Relaxed structures: Fm-3m NaCl(100) on R-3m RbYS2(10-11)

8 cells of NaCl(100) on 4 of RbYS2(10-11), with [01-1] along [01-1-1]; the film is strained by +1.6% and −0.4% in the plane and +0.0% along its normal. The learned potential PET-MAD placed the film on the substrate, for up to three pairs of terminations. DFT then relaxed up to 6 Å on each side of the interface, with the rest of the substrate held and the rest of the film rigid, and the same atoms of each slab alone.

The interface (56 Cl, 56 Na, 24 Rb, 48 S and 24 Y atoms), relaxed in r2SCAN+rVV10:
208
Lattice="-2.0237 7.7058 0 -14.1662 -7.7058 0 0 0 53.76" pbc="T T F"
Rb -12.167 -2.863 6.906
Rb -6.096 4.843 6.906
S -14.136 -0.58 7.908
S -10.15 -0.635 7.943
S -6.041 -0.58 7.908
S -2.055 -0.635 7.943
Y -14.179 -7.014 9.006
Y -8.108 0.692 9.006
Y -12.132 0.751 9.052
Y -4.037 0.751 9.052
S -12.16 -5.168 9.726
S -6.089 2.538 9.726
S -10.101 2.47 9.791
S -2.006 2.47 9.791
Rb -14.219 -2.726 10.444
Rb -6.124 -2.726 10.444
Rb -10.064 -2.742 10.468
Rb -3.993 4.963 10.468
S -12.154 -0.227 11.499
S -8.082 -0.224 11.486
S -4.059 -0.227 11.499
S -2.011 7.482 11.486
Y -12.144 -6.214 12.339
Y -10.115 1.47 12.349
Y -6.073 1.492 12.339
Y -2.02 1.47 12.349
S -14.166 -4.608 13.27
S -10.119 -4.608 13.27
S -8.095 3.098 13.27
S -4.048 3.098 13.27
Rb -12.143 -2.126 14.072
Rb -8.095 -2.126 14.072
Rb -4.048 -2.126 14.072
Rb -2.024 5.58 14.072
S -14.166 0.356 14.873
S -10.119 0.356 14.873
S -6.071 0.356 14.873
S -2.024 0.356 14.873
Y -14.166 -5.713 15.804
Y -12.143 1.993 15.804
Y -8.095 1.993 15.804
Y -4.048 1.993 15.804
S -12.143 -4.077 16.735
S -8.095 -4.077 16.735
S -6.071 3.629 16.735
S -2.024 3.629 16.735
Rb -14.166 -1.595 17.536
Rb -10.119 -1.595 17.536
Rb -6.071 -1.595 17.536
Rb -4.048 6.111 17.536
S -14.166 -6.818 18.338
S -12.143 0.888 18.338
S -8.095 0.888 18.338
S -4.048 0.888 18.338
Y -12.143 -5.182 19.269
Y -10.119 2.524 19.269
Y -6.071 2.524 19.269
Y -2.024 2.524 19.269
S -14.166 -3.545 20.2
S -10.119 -3.545 20.2
S -8.095 4.161 20.2
S -4.048 4.161 20.2
Rb -12.143 -1.063 21.001
Rb -8.095 -1.063 21.001
Rb -4.048 -1.063 21.001
Rb -2.024 6.643 21.001
S -12.143 -6.287 21.802
S -10.119 1.419 21.802
S -6.071 1.419 21.802
S -2.024 1.419 21.802
Y -10.144 -4.641 22.713
Y -8.102 3.038 22.704
Y -4.035 3.026 22.712
Y -14.153 -4.657 22.754
S -8.093 -2.955 23.564
S -6.068 4.739 23.597
S -2.03 4.692 23.642
S -12.149 -2.985 23.652
Rb -14.218 -0.482 24.532
Rb -10.091 -0.461 24.494
Rb -6.163 -0.481 24.585
Rb -1.915 -0.519 24.6
S -14.148 -5.709 25.321
S -4.052 1.928 25.258
S -8.148 2.017 25.271
S -12.121 2.051 25.265
Y -8.105 -3.881 26.026
Y -6.101 3.675 25.998
Y -1.999 3.681 26.123
Y -12.145 -3.987 26.203
S -10.107 -2.447 27.048
S -14.194 -2.486 27.075
S -6.056 -2.623 27.179
S -4.095 4.967 27.152
Rb -12.083 -0.012 27.602
Rb -3.93 -0.206 27.704
Cl -11.887 -4.971 29.007
Cl -1.819 2.303 29.394
Na -14.675 -2.867 29.742
Na -7.002 -1.217 29.705
Na -10.572 -2.2 29.845
Na -4.177 3.996 29.806
Na -13.518 -6.885 29.956
Cl -9.377 0.409 29.969
Cl -5.532 1.45 29.979
Na -7.879 2.993 30.022
Cl -8.311 -3.589 30.266
Cl -4.451 -2.245 30.345
Cl -2.772 6.318 30.305
Cl -13.071 -0.675 30.381
Na -11.68 1.802 30.396
Na -3.016 0.08 30.56
Na -9.296 0.387 32.827
Cl -13.507 -6.716 32.86
Cl -14.489 -3.003 32.877
Cl -10.712 -2.045 32.894
Cl -6.922 -0.998 32.932
Na -5.578 1.407 32.867
Cl -7.933 2.822 32.925
Cl -4.111 3.781 32.898
Na -12.107 -4.375 33.045
Na -8.268 -3.405 32.965
Na -4.526 -2.457 32.99
Na -13.121 -0.584 33.012
Cl -11.764 1.863 33.031
Na -1.739 2.412 33.009
Na -2.716 6.19 32.969
Cl -3.102 0.029 33.11
Na -13.493 -6.794 35.745
Cl -12.102 -4.386 35.745
Cl -8.308 -3.423 35.745
Na -14.505 -2.941 35.745
Na -10.711 -1.978 35.745
Na -6.916 -1.015 35.745
Cl -13.114 -0.533 35.745
Na -3.122 -0.052 35.745
Cl -9.319 0.43 35.745
Cl -5.525 1.393 35.745
Na -11.723 1.875 35.745
Cl -1.73 2.356 35.745
Na -7.928 2.838 35.745
Na -4.134 3.801 35.745
Cl -6.537 5.246 35.745
Cl -2.742 6.209 35.745
Cl -13.493 -6.794 38.521
Na -12.102 -4.386 38.521
Na -8.308 -3.423 38.521
Cl -14.505 -2.941 38.521
Cl -10.711 -1.978 38.521
Cl -6.916 -1.015 38.521
Na -13.114 -0.533 38.521
Cl -3.122 -0.052 38.521
Na -9.319 0.43 38.521
Na -5.525 1.393 38.521
Cl -11.723 1.875 38.521
Na -1.73 2.356 38.521
Cl -7.928 2.838 38.521
Cl -4.134 3.801 38.521
Na -6.537 5.246 38.521
Na -2.742 6.209 38.521
Na -13.493 -6.794 41.297
Cl -12.102 -4.386 41.297
Cl -8.308 -3.423 41.297
Na -14.505 -2.941 41.297
Na -10.711 -1.978 41.297
Na -6.916 -1.015 41.297
Cl -13.114 -0.533 41.297
Na -3.122 -0.052 41.297
Cl -9.319 0.43 41.297
Cl -5.525 1.393 41.297
Na -11.723 1.875 41.297
Cl -1.73 2.356 41.297
Na -7.928 2.838 41.297
Na -4.134 3.801 41.297
Cl -6.537 5.246 41.297
Cl -2.742 6.209 41.297
Cl -13.491 -6.795 44.062
Na -12.09 -4.382 44.091
Na -8.295 -3.419 44.091
Cl -14.503 -2.942 44.062
Cl -10.709 -1.979 44.062
Cl -6.914 -1.016 44.062
Na -13.101 -0.529 44.091
Cl -3.119 -0.053 44.062
Na -9.307 0.434 44.091
Na -5.513 1.397 44.091
Cl -11.72 1.874 44.062
Na -1.718 2.36 44.091
Cl -7.926 2.837 44.062
Cl -4.131 3.8 44.062
Na -6.524 5.25 44.091
Na -2.73 6.213 44.091
Na -13.488 -6.796 46.795
Na -14.5 -2.944 46.795
Na -10.706 -1.98 46.795
Na -6.911 -1.017 46.795
Na -3.117 -0.054 46.795
Na -11.718 1.873 46.795
Na -7.923 2.836 46.795
Na -4.129 3.799 46.795
Cl -12.098 -4.39 46.9
Cl -8.304 -3.426 46.9
Cl -13.11 -0.537 46.9
Cl -9.316 0.426 46.9
Cl -5.521 1.39 46.9
Cl -1.727 2.353 46.9
Cl -6.533 5.243 46.9
Cl -2.739 6.206 46.9

The slab of R-3m RbYS2(10-11) alone (24 Rb, 48 S and 24 Y atoms), relaxed in r2SCAN+rVV10:
96
Lattice="-2.0237 7.7058 0 -14.1662 -7.7058 0 0 0 34.56" pbc="T T F"
Rb -12.167 -2.863 6.646
Rb -6.096 4.843 6.646
S -14.136 -0.58 7.648
S -6.041 -0.58 7.648
S -10.15 -0.635 7.683
S -2.055 -0.635 7.683
Y -14.179 -7.014 8.746
Y -8.108 0.692 8.746
Y -12.132 0.751 8.792
Y -4.037 0.751 8.792
S -12.16 -5.168 9.466
S -10.101 2.47 9.531
S -6.089 2.538 9.466
S -2.006 2.47 9.531
Rb -14.219 -2.726 10.184
Rb -10.064 -2.742 10.208
Rb -6.124 -2.726 10.184
Rb -3.993 4.963 10.208
S -12.154 -0.227 11.239
S -8.082 -0.224 11.226
S -4.059 -0.227 11.239
S -2.011 7.482 11.226
Y -12.144 -6.214 12.079
Y -10.115 1.47 12.089
Y -6.073 1.492 12.079
Y -2.02 1.47 12.089
S -14.166 -4.608 13.01
S -10.119 -4.608 13.01
S -8.095 3.098 13.01
S -4.048 3.098 13.01
Rb -12.143 -2.126 13.812
Rb -8.095 -2.126 13.812
Rb -4.048 -2.126 13.812
Rb -2.024 5.58 13.812
S -14.166 0.356 14.613
S -10.119 0.356 14.613
S -6.071 0.356 14.613
S -2.024 0.356 14.613
Y -14.166 -5.713 15.544
Y -12.143 1.993 15.544
Y -8.095 1.993 15.544
Y -4.048 1.993 15.544
S -12.143 -4.077 16.475
S -8.095 -4.077 16.475
S -6.071 3.629 16.475
S -2.024 3.629 16.475
Rb -14.166 -1.595 17.276
Rb -10.119 -1.595 17.276
Rb -6.071 -1.595 17.276
Rb -4.048 6.111 17.276
S -14.166 -6.818 18.078
S -12.143 0.888 18.078
S -8.095 0.888 18.078
S -4.048 0.888 18.078
Y -12.143 -5.182 19.009
Y -10.119 2.524 19.009
Y -6.071 2.524 19.009
Y -2.024 2.524 19.009
S -14.166 -3.545 19.94
S -10.119 -3.545 19.94
S -8.095 4.161 19.94
S -4.048 4.161 19.94
Rb -12.143 -1.063 20.741
Rb -8.095 -1.063 20.741
Rb -4.048 -1.063 20.741
Rb -2.024 6.643 20.741
S -12.143 -6.287 21.542
S -10.119 1.419 21.542
S -6.071 1.419 21.542
S -2.024 1.419 21.542
Y -14.168 -4.66 22.461
Y -10.117 -4.678 22.465
Y -8.097 3.046 22.461
Y -4.045 3.028 22.465
S -12.13 -2.961 23.315
S -8.107 -2.964 23.324
S -6.059 4.745 23.313
S -2.035 4.742 23.324
Rb -14.216 -0.451 24.344
Rb -6.123 -0.45 24.336
Rb -10.067 -0.463 24.36
Rb -1.975 -0.463 24.355
S -14.183 -5.662 25.019
S -8.112 2.046 25.02
S -12.127 1.978 25.09
S -4.033 1.979 25.09
Y -12.153 -3.942 25.76
Y -8.083 -3.886 25.797
Y -6.081 3.766 25.759
Y -2.012 3.819 25.797
S -14.134 -2.563 26.875
S -10.149 -2.603 26.899
S -6.039 -2.558 26.871
S -4.077 5.104 26.897
Rb -12.127 -0.311 27.909
Rb -4.029 -0.309 27.909

The strained slab of Fm-3m NaCl(100) alone (56 Cl and 56 Na atoms), relaxed in r2SCAN+rVV10:
112
Lattice="-2.0237 7.7058 0 -14.1662 -7.7058 0 0 0 30.24" pbc="T T F"
Cl -12.117 -4.374 6.742
Cl -8.32 -3.416 6.746
Cl -4.526 -2.451 6.742
Cl -13.128 -0.522 6.746
Cl -9.332 0.437 6.746
Cl -5.536 1.402 6.746
Cl -1.746 2.371 6.744
Cl -2.757 6.222 6.745
Na -14.521 -2.927 6.847
Na -10.724 -1.97 6.85
Na -3.135 -0.041 6.847
Na -13.506 -6.784 6.853
Na -6.933 -1.006 6.852
Na -11.73 1.884 6.853
Na -7.937 2.848 6.851
Na -4.147 3.814 6.851
Na -12.122 -4.371 9.541
Na -8.322 -3.413 9.544
Na -4.528 -2.446 9.539
Na -13.128 -0.522 9.543
Na -9.334 0.441 9.542
Na -5.536 1.407 9.546
Na -1.742 2.368 9.542
Na -2.755 6.222 9.542
Cl -13.51 -6.78 9.577
Cl -14.518 -2.928 9.577
Cl -10.726 -1.967 9.579
Cl -6.931 -1.003 9.578
Cl -3.135 -0.039 9.578
Cl -11.74 1.887 9.578
Cl -7.941 2.849 9.576
Cl -4.147 3.816 9.58
Na -13.507 -6.778 12.343
Cl -12.116 -4.37 12.343
Cl -8.322 -3.407 12.343
Na -14.519 -2.925 12.343
Cl -4.527 -2.443 12.343
Na -10.725 -1.962 12.343
Na -6.93 -0.999 12.343
Cl -13.128 -0.517 12.343
Na -3.136 -0.035 12.343
Cl -9.333 0.446 12.343
Cl -5.539 1.409 12.343
Na -11.736 1.891 12.343
Cl -1.744 2.373 12.343
Na -7.942 2.854 12.343
Na -4.147 3.817 12.343
Cl -2.756 6.226 12.343
Cl -13.507 -6.778 15.119
Na -12.116 -4.37 15.119
Na -8.322 -3.407 15.119
Cl -14.519 -2.925 15.119
Na -4.527 -2.443 15.119
Cl -10.725 -1.962 15.119
Cl -6.93 -0.999 15.119
Na -13.128 -0.517 15.119
Cl -3.136 -0.035 15.119
Na -9.333 0.446 15.119
Na -5.539 1.409 15.119
Cl -11.736 1.891 15.119
Na -1.744 2.373 15.119
Cl -7.942 2.854 15.119
Cl -4.147 3.817 15.119
Na -2.756 6.226 15.119
Na -13.507 -6.778 17.895
Cl -12.116 -4.37 17.895
Cl -8.322 -3.407 17.895
Na -14.519 -2.925 17.895
Cl -4.527 -2.443 17.895
Na -10.725 -1.962 17.895
Na -6.93 -0.999 17.895
Cl -13.128 -0.517 17.895
Na -3.136 -0.035 17.895
Cl -9.333 0.446 17.895
Cl -5.539 1.409 17.895
Na -11.736 1.891 17.895
Cl -1.744 2.373 17.895
Na -7.942 2.854 17.895
Na -4.147 3.817 17.895
Cl -2.756 6.226 17.895
Cl -13.505 -6.779 20.659
Na -12.104 -4.366 20.689
Na -8.309 -3.403 20.689
Cl -14.517 -2.926 20.659
Na -4.514 -2.439 20.689
Cl -10.722 -1.963 20.659
Cl -6.928 -1 20.659
Na -13.115 -0.513 20.689
Cl -3.133 -0.036 20.659
Na -9.321 0.45 20.689
Na -5.526 1.413 20.689
Cl -11.734 1.89 20.659
Na -1.732 2.377 20.689
Cl -7.94 2.853 20.659
Cl -4.145 3.816 20.659
Na -2.744 6.229 20.689
Na -13.502 -6.78 23.393
Na -14.514 -2.927 23.393
Na -10.72 -1.964 23.393
Na -6.925 -1.001 23.393
Na -3.131 -0.037 23.393
Na -11.732 1.889 23.393
Na -7.937 2.852 23.393
Na -4.143 3.815 23.393
Cl -12.112 -4.373 23.498
Cl -8.318 -3.41 23.498
Cl -4.523 -2.447 23.498
Cl -13.124 -0.521 23.498
Cl -9.33 0.443 23.498
Cl -5.535 1.406 23.498
Cl -1.741 2.369 23.498
Cl -2.752 6.222 23.498
